Relaxed surfaces of YI2 (I4/mmm)

Miller indices refer to the conventional cell with roughly a = 3.8 Å, c = 13.5 Å. A slab's termination, or an adsorbate's site, needn't be the most stable one. Unless it was free, the lattice is the bulk crystal's, which may come from another functional.

A (001) slab (4 I and 2 Y atoms), relaxed in r2SCAN+rVV10:
6
Lattice="3.77 0 0 0 3.77 0 0 0 25.9831" pbc="T T F"
I 0 0 7.649
Y 1.885 1.885 9.489
I 0 0 11.327
I 1.885 1.885 14.657
Y 0 0 16.494
I 1.885 1.885 18.334

A (107) slab (18 I and 9 Y atoms), relaxed in r2SCAN+rVV10:
27
Lattice="3.77 0 0 -1.885 14.9396 0 0 0 34.4595" pbc="T T F"
I 1.885 14.306 9.444
I 0 3.74 9.881
Y 1.885 1.532 10.609
I 1.885 10.779 11.121
Y 0 13.191 12.047
I 0 0.834 12.923
I 1.885 7.367 12.856
Y 0 9.919 13.62
I 1.885 12.379 14.489
I 1.885 4.029 14.672
Y 0 6.548 15.378
I 1.885 9.053 16.136
I 1.885 0.724 16.558
Y 0 3.242 17.23
I 1.885 5.76 17.901
I 0 12.37 18.323
Y 1.885 14.875 19.081
I 1.885 2.455 19.788
I 0 9.044 19.97
Y 1.885 11.504 20.84
I 0 5.65 21.536
I 0 14.056 21.603
Y 1.885 8.233 22.413
I 0 10.644 23.339
Y 1.885 4.952 23.851
I 0 2.744 24.578
I 0 7.117 25.016

A (105) slab (14 I and 7 Y atoms), relaxed in r2SCAN+rVV10 with the first 9 atoms held:
21
Lattice="3.77 0 0 -1.885 11.7438 0 0 0 29.4965" pbc="T T F"
I 1.885 8.776 12.148
Y 0 11.385 12.499
I 0 2.251 12.85
I 1.885 5.75 14.397
Y 0 8.36 14.748
I 1.885 10.969 15.099
I 1.885 2.725 16.647
Y 0 5.334 16.997
I 1.885 7.944 17.348
I 0 7.533 7.114
I 0 3.184 7.574
Y 1.885 5.532 8.293
I 0 0.034 9.859
Y 1.885 2.573 10.317
I 0 5.323 10.704
I 0 11.397 18.792
Y 0 2.403 19.18
I 1.885 4.942 19.638
Y 1.885 11.188 21.203
I 1.885 1.792 21.922
I 0 9.186 22.383

A (102) slab (20 I and 10 Y atoms), relaxed in r2SCAN+rVV10:
30
Lattice="3.77 0 0 0 15.9123 0 0 0 31.817" pbc="T T F"
I 0 6.404 6.768
I 1.885 13.719 8.542
Y 1.885 5.17 8.732
I 0 2.755 9.121
Y 0 12.344 10.417
I 1.885 9.911 10.737
I 0 6.064 10.996
Y 1.885 3.439 11.855
I 0 0.958 12.506
I 1.885 13.145 12.707
Y 0 10.534 13.511
I 1.885 8.051 14.164
I 0 4.21 14.32
Y 1.885 1.697 15.078
I 0 15.101 15.834
I 1.885 11.282 15.983
Y 0 8.773 16.739
I 1.885 6.261 17.497
I 0 2.419 17.653
Y 1.885 15.849 18.306
I 0 13.238 19.11
I 1.885 9.512 19.311
Y 0 7.031 19.962
I 1.885 4.406 20.82
I 0 0.56 21.08
Y 1.885 14.039 21.4
I 1.885 7.715 22.696
Y 0 5.301 23.085
I 0 12.664 23.275
I 1.885 4.067 25.049

A (101) slab (10 I and 5 Y atoms), relaxed in r2SCAN+rVV10:
15
Lattice="3.77 0 0 -1.885 7.2554 0 0 0 32.5473" pbc="T T F"
I 0 7.06 7.113
Y 1.885 6.297 9.301
I 0 4.024 10.2
I 1.885 0.397 11.32
Y 1.885 5.297 12.741
I 0 3.033 13.945
I 0 6.602 14.967
Y 1.885 4.317 16.274
I 0 2.032 17.58
I 0 5.601 18.602
Y 1.885 3.337 19.806
I 0 0.981 21.227
I 0 4.611 22.347
Y 1.885 2.337 23.246
I 0 1.574 25.434

A (100) slab (18 I and 9 Y atoms), relaxed in r2SCAN+rVV10 with the first 15 atoms held:
27
Lattice="3.77 0 0 0 14.0125 0 0 0 34.1498" pbc="T T F"
I 1.885 1.838 13.305
Y 1.885 7.006 13.305
I 1.885 12.174 13.305
Y 0 0 15.19
I 0 5.168 15.19
I 0 8.845 15.19
I 1.885 1.838 17.075
Y 1.885 7.006 17.075
I 1.885 12.174 17.075
Y 0 0 18.96
I 0 5.168 18.96
I 0 8.845 18.96
I 1.885 1.838 20.845
Y 1.885 7.006 20.845
I 1.885 12.174 20.845
I 0 7.002 7.448
I 1.885 0.005 9.359
Y 1.885 7.006 9.761
I 0 5.104 11.31
I 0 8.909 11.31
Y 0 0 11.672
Y 0 0 22.478
I 0 5.104 22.839
I 0 8.908 22.84
Y 1.885 7.006 24.389
I 1.885 14.008 24.791
I 0 7.011 26.702
